Relaxed structures: P2/c GdTaO4(001) on P63mc InN(10-10)

2 cells of GdTaO4(001) on 3 of InN(10-10), with [010] along [0001]; the film is strained by +4.8% and +3.3% in the plane and −2.5% along its normal. The learned potential PET-MAD placed the film on the substrate, for up to three pairs of terminations. DFT then relaxed up to 6 Å on each side of the interface, with the rest of the substrate held and the rest of the film rigid, and the same atoms of each slab alone.

The interface (14 Gd, 48 In, 48 N, 56 O and 14 Ta atoms), relaxed in r2SCAN+rVV10:
180
Lattice="0 5.723 0 -10.6212 0 0 0 0 56" pbc="T T F"
N -8.852 3.538 7.152
N -5.312 3.538 7.152
N -1.771 3.538 7.152
In -8.853 5.551 7.441
In -5.313 5.551 7.441
In -1.772 5.551 7.441
In -7.081 2.881 8.083
In -3.54 2.881 8.083
In 0 2.881 8.083
N -7.083 0.724 8.166
N -3.542 0.724 8.166
N -0.002 0.724 8.166
N -7.081 3.559 10.2
N -3.541 3.559 10.2
N -0.001 3.559 10.2
In -7.082 5.714 10.268
In -3.542 5.714 10.268
In -0.001 5.714 10.268
N -8.852 0.715 11.228
N -5.312 0.715 11.228
N -1.772 0.715 11.228
In -8.851 2.888 11.217
In -5.311 2.888 11.217
In -1.771 2.888 11.217
In -8.851 0.011 13.273
In -5.311 0.011 13.273
In -1.77 0.011 13.273
N -8.851 3.566 13.273
N -5.311 3.566 13.273
N -1.77 3.566 13.273
N -7.081 0.705 14.295
N -3.54 0.705 14.295
N 0 0.705 14.295
In -7.081 2.872 14.295
In -3.54 2.872 14.295
In 0 2.872 14.295
In -7.081 0.011 16.339
In -3.54 0.011 16.339
In 0 0.011 16.339
N -7.081 3.566 16.339
N -3.54 3.566 16.339
N 0 3.566 16.339
N -8.851 0.705 17.361
N -5.311 0.705 17.361
N -1.77 0.705 17.361
In -8.851 2.872 17.361
In -5.311 2.872 17.361
In -1.77 2.872 17.361
In -8.851 0.011 19.405
In -5.311 0.011 19.405
In -1.77 0.011 19.405
N -8.851 3.566 19.405
N -5.311 3.566 19.405
N -1.77 3.566 19.405
N -7.081 0.705 20.427
N -3.54 0.705 20.427
N 0 0.705 20.427
In -7.081 2.872 20.427
In -3.54 2.872 20.427
In 0 2.872 20.427
In -7.081 0.011 22.471
In -3.54 0.011 22.471
In 0 0.011 22.471
N -7.081 3.566 22.471
N -3.54 3.566 22.471
N 0 3.566 22.471
N -8.851 0.705 23.493
N -5.311 0.705 23.493
N -1.77 0.705 23.493
In -8.851 2.872 23.493
In -5.311 2.872 23.493
In -1.77 2.872 23.493
In -5.34 0.028 25.535
In -1.704 0.014 25.533
N -8.861 3.586 25.525
N -5.325 3.586 25.522
N -1.727 3.576 25.509
In -8.856 0.037 25.597
In -3.517 2.883 26.442
N -3.519 0.724 26.455
In -7.101 2.899 26.53
N -7.065 0.728 26.638
In -10.608 2.857 26.561
N -0.003 0.683 26.682
In -3.489 0.018 28.456
N -3.495 3.583 28.471
N -0.008 3.541 28.586
N -7.077 3.64 28.564
In -7.001 0.077 28.748
In -0.032 5.702 28.828
In -5.28 2.794 29.334
In -1.797 2.742 29.455
In -8.802 2.869 29.568
N -8.845 0.744 29.733
N -5.109 0.706 29.72
N -1.907 0.636 29.833
O -5.138 3.971 31.138
O -9.528 4.158 31.198
O -7.188 2.195 31.4
O -1.823 3.681 31.396
Gd -3.595 5.666 31.619
Gd -8.501 0.355 32.053
Ta -0.23 3.529 32.422
Ta -5.899 2.913 32.492
O -4.433 1.735 32.813
O -9.889 1.985 32.865
O -9.94 4.9 33.542
O -7.107 3.947 33.618
O -4.611 4.479 33.565
O -6.976 0.996 33.827
O -1.949 0.832 33.864
O -1.402 3.761 34.011
Gd -3.304 2.679 34.683
Ta -5.909 5.4 34.755
Ta -0.753 5.552 34.849
Gd -8.724 2.867 34.913
O -4.706 0.909 35.505
O -10.054 1.036 35.542
O -4.933 3.946 36.059
O -10.187 4.061 36.139
O -7.25 4.877 36.124
O -1.906 4.968 36.29
O -7.506 2.145 36.647
O -2.196 2.145 36.647
Gd -8.924 0.235 37.395
Gd -3.614 0.235 37.395
Ta -6.27 3.36 37.391
Ta -0.96 3.36 37.391
O -10.34 2.146 38.135
O -5.029 2.146 38.135
O -10.55 4.833 38.648
O -5.239 4.833 38.648
O -7.616 4.033 38.719
O -2.305 4.033 38.719
O -7.827 0.998 39.228
O -2.516 0.998 39.228
Gd -9.245 2.908 39.971
Gd -3.934 2.908 39.971
Ta -6.586 5.507 39.973
Ta -1.275 5.507 39.973
O -5.347 0.999 40.716
O -0.037 0.999 40.716
O -5.558 4.032 41.227
O -0.247 4.032 41.227
O -7.932 4.836 41.301
O -2.621 4.836 41.301
O -8.146 2.145 41.806
O -2.835 2.145 41.806
Gd -9.564 0.235 42.554
Gd -4.253 0.235 42.554
Ta -6.91 3.36 42.55
Ta -1.599 3.36 42.55
O -5.668 2.146 43.294
O -0.358 2.146 43.294
O -8.259 4.048 43.833
O -2.948 4.048 43.833
O -5.888 4.813 43.828
O -0.578 4.813 43.828
O -8.439 1.03 44.342
O -3.128 1.03 44.342
Gd -9.863 2.944 45.135
Gd -4.552 2.944 45.135
Ta -7.271 5.512 45.112
Ta -1.96 5.512 45.112
O -6.011 1.036 45.836
O -0.701 1.036 45.836
O -8.623 4.754 46.272
O -3.313 4.754 46.272
O -6.095 4.12 46.533
O -0.784 4.12 46.533
O -8.849 2.016 46.973
O -3.538 2.016 46.973
Gd -10.143 0.302 47.535
Gd -4.832 0.302 47.535
Ta -7.385 3.092 47.669
Ta -2.074 3.092 47.669
O -6.255 1.838 48.442
O -0.944 1.838 48.442
O -8.048 4.23 48.87
O -2.738 4.23 48.87

The strained slab of P2/c GdTaO4(001) alone (14 Gd, 56 O and 14 Ta atoms), relaxed in r2SCAN+rVV10:
84
Lattice="0 5.723 0 -10.6212 0 0 0 0 32" pbc="T T F"
O -9.272 4.775 7.088
O -1.446 4.425 7.224
O -4.838 4.461 7.172
O -6.712 2.095 7.316
Gd -8.209 0.668 8.145
Ta -5.547 3.167 8.248
Ta -10.524 3.964 8.166
Gd -3.079 5.557 8.25
O -4.142 1.96 8.73
O -9.655 2.309 8.665
O -6.827 3.952 9.549
O -9.735 5.056 9.596
O -4.375 4.553 9.724
O -1.389 4.019 9.763
O -1.829 0.96 9.947
O -7.02 0.958 10.022
Gd -3.168 2.776 10.726
Ta -5.844 5.4 10.814
Gd -8.572 2.933 10.865
Ta -0.636 5.566 10.872
O -4.629 0.955 11.498
O -9.964 1.092 11.552
O -4.851 4.017 12.133
O -10.143 4.073 12.11
O -7.22 4.823 12.124
O -1.855 4.939 12.262
O -7.431 2.156 12.663
O -2.12 2.156 12.663
Gd -8.849 0.247 13.412
Gd -3.538 0.247 13.412
Ta -6.195 3.371 13.408
Ta -0.884 3.371 13.408
O -10.264 2.157 14.152
O -4.954 2.157 14.152
O -7.54 4.045 14.736
O -2.23 4.045 14.736
O -10.475 4.844 14.665
O -5.164 4.844 14.665
O -7.751 1.009 15.245
O -2.44 1.009 15.245
Gd -9.17 2.92 15.988
Gd -3.859 2.92 15.988
Ta -6.51 5.519 15.989
Ta -1.2 5.519 15.989
O -10.582 1.011 16.732
O -5.272 1.011 16.732
O -5.483 4.044 17.243
O -0.172 4.044 17.243
O -7.856 4.847 17.318
O -2.546 4.847 17.318
O -8.07 2.156 17.823
O -2.76 2.156 17.823
Gd -9.488 0.247 18.571
Gd -4.178 0.247 18.571
Ta -6.834 3.371 18.567
Ta -1.524 3.371 18.567
O -5.593 2.157 19.311
O -0.282 2.157 19.311
O -8.183 4.06 19.85
O -2.872 4.06 19.85
O -5.813 4.825 19.844
O -0.502 4.825 19.844
O -8.363 1.042 20.359
O -3.053 1.042 20.359
Ta -7.195 5.524 21.129
Ta -1.885 5.524 21.129
Gd -9.787 2.955 21.151
Gd -4.477 2.955 21.151
O -5.936 1.048 21.852
O -0.625 1.048 21.852
O -8.548 4.766 22.289
O -3.237 4.766 22.289
O -6.019 4.132 22.55
O -0.709 4.132 22.55
O -8.774 2.028 22.99
O -3.463 2.028 22.99
Gd -10.067 0.313 23.551
Gd -4.757 0.313 23.551
Ta -7.309 3.103 23.685
Ta -1.999 3.103 23.685
O -6.179 1.849 24.459
O -0.869 1.849 24.459
O -7.973 4.241 24.887
O -2.662 4.241 24.887
